Relaxed crystal structures

Sr3Ta2O7 (Cmcm), relaxed in r2SCAN:
{"group": "Cmcm", "cell": {"a": 20.735, "b": 5.683, "c": 5.676}, "sites": [["Sr", "4c", 0, 0.2493, 0.25], ["Sr", "8g", 0.1866, 0.2444, 0.25], ["Ta", "8g", 0.0975, 0.7494, 0.25], ["O", "4c", 0, 0.7391, 0.25], ["O", "8e", 0.0948, 0, 0], ["O", "8e", 0.4008, 0, 0], ["O", "8g", 0.1969, 0.7644, 0.25]]}

TaVO4 (Cmmm), relaxed in r2SCAN:
{"group": "Cmmm", "cell": {"a": 6.672, "b": 6.538, "c": 3.046}, "sites": [["V", "2a", 0, 0, 0], ["Ta", "2c", 0.5, 0, 0.5], ["O", "4g", 0.3066, 0, 0], ["O", "4j", 0, 0.1991, 0.5]]}

Ba5Ta4O14 (Cmmm), relaxed in r2SCAN:
{"group": "Cmmm", "cell": {"a": 21.487, "b": 5.726, "c": 5.725}, "sites": [["Ba", "2a", 0, 0, 0], ["Ba", "4g", 0.1863, 0, 0], ["Ba", "4h", 0.3171, 0, 0.5], ["Ta", "4g", 0.4075, 0, 0], ["Ta", "4h", 0.0927, 0, 0.5], ["O", "2b", 0.5, 0, 0], ["O", "2d", 0, 0, 0.5], ["O", "4g", 0.3123, 0, 0], ["O", "4h", 0.188, 0, 0.5], ["O", "16r", 0.0958, 0.2461, 0.246]]}

Ba5Ta4O14 (C2/m), relaxed in r2SCAN:
{"group": "C2/m", "cell": {"a": 10.162, "b": 5.793, "c": 11.804, "beta": 90.27}, "sites": [["Ba", "2a", 0, 0, 0], ["Ba", "4i", 0.3355, 0, 0.7902], ["Ba", "4i", 0.3334, 0, 0.433], ["Ta", "4i", -0.0003, 0, 0.3139], ["Ta", "4i", 0.3276, 0, 0.1069], ["O", "4e", 0.25, 0.25, 0], ["O", "4i", 0.1611, 0, 0.1899], ["O", "8j", 0.9154, 0.2577, 0.1895], ["O", "4i", 0.1635, 0, 0.6162], ["O", "8j", 0.9199, 0.2452, 0.6134]]}

Ba5Ta4O14 (Amm2), relaxed in r2SCAN:
{"group": "Amm2", "cell": {"a": 5.735, "b": 5.736, "c": 21.625}, "sites": [["Ba", "2a", 0, 0, 0.19], ["Ba", "2a", 0, 0, 0.0059], ["Ba", "2b", 0.5, 0, 0.5096], ["Ba", "2a", 0, 0, 0.8135], ["Ba", "2b", 0.5, 0, 0.3136], ["Ta", "2b", 0.5, 0, 0.1043], ["Ta", "2a", 0, 0, 0.6047], ["Ta", "2b", 0.5, 0, 0.9092], ["Ta", "2a", 0, 0, 0.4099], ["O", "2b", 0.5, 0, 0.1914], ["O", "2a", 0, 0, 0.6914], ["O", "2b", 0.5, 0, 1.0046], ["O", "2a", 0, 0, 0.5035], ["O", "2b", 0.5, 0, 0.8201], ["O", "2a", 0, 0, 0.3161], ["O", "8f", 0.2451, 0.2456, 0.097], ["O", "8f", 0.2496, 0.2507, 0.9099]]}

Ba5Ta4O14 (C2/m), relaxed in r2SCAN:
{"group": "C2/m", "cell": {"a": 11.516, "b": 11.496, "c": 11.19, "beta": 105.59}, "sites": [["Ba", "2a", 0, 0, 0], ["Ba", "2b", 0, 0.5, 0], ["Ba", "4e", 0.25, 0.25, 0], ["Ba", "4i", 0.6014, 0, 0.3763], ["Ba", "8j", 0.3485, 0.2598, 0.3771], ["Ta", "4i", 0.2993, 0, 0.1984], ["Ta", "4i", 0.8026, 0, 0.1903], ["Ta", "8j", 0.0509, 0.2473, 0.1942], ["O", "4i", 0.2496, 0, 0.0039], ["O", "4g", 0, 0.2473, 0], ["O", "4i", 0.362, 0, 0.3765], ["O", "4i", 0.8312, 0, 0.3644], ["O", "8j", 0.0977, 0.2618, 0.3743], ["O", "8j", 0.1769, 0.1267, 0.1908], ["O", "8j", 0.4235, 0.1257, 0.1873], ["O", "8j", 0.6726, 0.1263, 0.1822], ["O", "8j", 0.9225, 0.1265, 0.1859]]}

Ba7Ta6O21 (C2/m), relaxed in r2SCAN:
{"group": "C2/m", "cell": {"a": 17.238, "b": 5.716, "c": 11.229, "beta": 105.81}, "sites": [["Ba", "2a", 0, 0, 0], ["Ba", "4i", 0.3328, 0, 0.0002], ["Ba", "4i", 0.4035, 0, 0.3812], ["Ba", "4i", 0.7325, 0, 0.3765], ["Ta", "4i", 0.1993, 0, 0.1938], ["Ta", "4i", 0.5351, 0, 0.1978], ["Ta", "4i", 0.8704, 0, 0.1957], ["O", "4i", 0.1671, 0, 0.0027], ["O", "2b", 0, 0.5, 0], ["O", "4i", 0.2423, 0, 0.3728], ["O", "4i", 0.5654, 0, 0.3714], ["O", "4i", 0.8879, 0, 0.3666], ["O", "8j", 0.1182, 0.2535, 0.1867], ["O", "8j", 0.2826, 0.2492, 0.1839], ["O", "8j", 0.4479, 0.2466, 0.1846]]}

Ba7Ta6O21 (P63mc), relaxed in r2SCAN:
{"group": "P6_3mc", "cell": {"a": 5.8, "c": 33.463}, "sites": [["Ba", "2b", "1/3", "2/3", 0.037], ["Ba", "2b", "1/3", "2/3", 0.6099], ["Ba", "2a", 0, 0, 0.1836], ["Ba", "2b", "1/3", "2/3", 0.2557], ["Ba", "2b", "1/3", "2/3", 0.8273], ["Ba", "2a", 0, 0, 0.4061], ["Ba", "2b", "1/3", "2/3", 0.483], ["Ta", "2a", 0, 0, 0.0741], ["Ta", "2b", "1/3", "2/3", 0.1493], ["Ta", "2b", "1/3", "2/3", 0.7207], ["Ta", "2a", 0, 0, 0.2907], ["Ta", "2b", "1/3", "2/3", 0.3621], ["Ta", "2b", "1/3", "2/3", 0.9353], ["O", "6c", 0.8364, 0.1636, 0.0485], ["O", "6c", 0.1684, 0.8316, 0.1175], ["O", "6c", 0.4988, 0.5012, 0.1862], ["O", "6c", 0.8335, 0.1665, 0.2555], ["O", "6c", 0.168, 0.832, 0.3246], ["O", "6c", 0.4985, 0.5015, 0.3929], ["O", "6c", 0.8238, 0.1762, 0.4642]]}
